Relaxed surfaces of BaZnLi4 (Pmmm)

Miller indices refer to the conventional cell with roughly a = 6.2 Å, b = 10.6 Å, c = 4.7 Å. A slab's termination, or an adsorbate's site, needn't be the most stable one. Unless it was free, the lattice is the bulk crystal's, which may come from another functional.

A (010) slab with N added as an adsorbate (4 Ba, 16 Li, 1 N and 4 Zn atoms), relaxed in RPBE with the first 14 atoms held:
25
Lattice="4.7924 6.1663 0 -4.7924 6.1663 0 0 0 24.7878" pbc="T T F"
Li 0 0 6.622
Li 0 6.166 6.622
Li -2.396 4.542 7.608
Li 2.396 4.542 7.608
Li -2.396 7.791 7.608
Li 2.396 7.791 7.608
Zn 0 3.083 8.321
Zn 0 9.249 8.321
Ba 0 0 10.186
Li -2.396 3.083 10.186
Li 2.396 3.083 10.186
Ba 0 6.166 10.186
Zn 0 3.083 12.061
Zn 0 9.249 12.061
Li -2.503 4.511 12.867
Li 2.503 4.511 12.867
Li -2.503 7.821 12.867
Li 2.503 7.821 12.867
Li 0 6.162 13.611
Li 0 12.33 14.013
Li -1.959 6.164 15.47
Li 1.959 6.164 15.47
N 0 6.163 15.563
Ba 0 3.636 15.747
Ba 0 8.693 15.747

A (010) slab with N added as an adsorbate (4 Ba, 16 Li, 1 N and 4 Zn atoms), relaxed in RPBE with the first 16 atoms held:
25
Lattice="4.7924 6.1663 0 -4.7924 6.1663 0 0 0 24.7878" pbc="T T F"
Ba 0 3.083 6.766
Li -2.396 6.166 6.815
Li 2.396 6.166 6.815
Ba 0 9.249 6.766
Li 0 0 8.637
Li 0 6.166 8.637
Li -2.396 4.544 9.45
Li 2.396 4.544 9.45
Li -2.396 7.788 9.45
Li 2.396 7.788 9.45
Zn 0 3.083 10.227
Zn 0 9.249 10.227
Ba 0 0 12.102
Li -2.396 3.083 12.102
Li 2.396 3.083 12.102
Ba 0 6.166 12.102
Zn 0.001 3.057 13.673
Zn 0 9.21 14.093
N 0.002 1.231 14.346
Li -2.131 4.471 14.749
Li 2.136 4.473 14.744
Li -2.873 7.605 14.676
Li 2.877 7.605 14.678
Li 0.004 11.984 15.401
Li 0.001 6.819 15.599

A (010) slab (4 Ba, 16 Li and 4 Zn atoms), relaxed in RPBE with the first 14 atoms held:
24
Lattice="4.7924 6.1663 0 -4.7924 6.1663 0 0 0 24.7878" pbc="T T F"
Li 0 0 6.622
Li 0 6.166 6.622
Li -2.396 4.542 7.608
Li 2.396 4.542 7.608
Li -2.396 7.791 7.608
Li 2.396 7.791 7.608
Zn 0 3.083 8.321
Zn 0 9.249 8.321
Ba 0 0 10.186
Li -2.396 3.083 10.186
Li 2.396 3.083 10.186
Ba 0 6.166 10.186
Zn 0 3.083 12.061
Zn 0 9.249 12.061
Li -2.396 4.527 12.864
Li 2.396 4.527 12.864
Li -2.396 7.809 12.864
Li 2.396 7.809 12.864
Li 0 0.003 13.653
Li 0 6.17 13.657
Ba 0 3.1 15.534
Li -2.417 6.168 15.486
Li 2.417 6.168 15.486
Ba 0 9.238 15.534
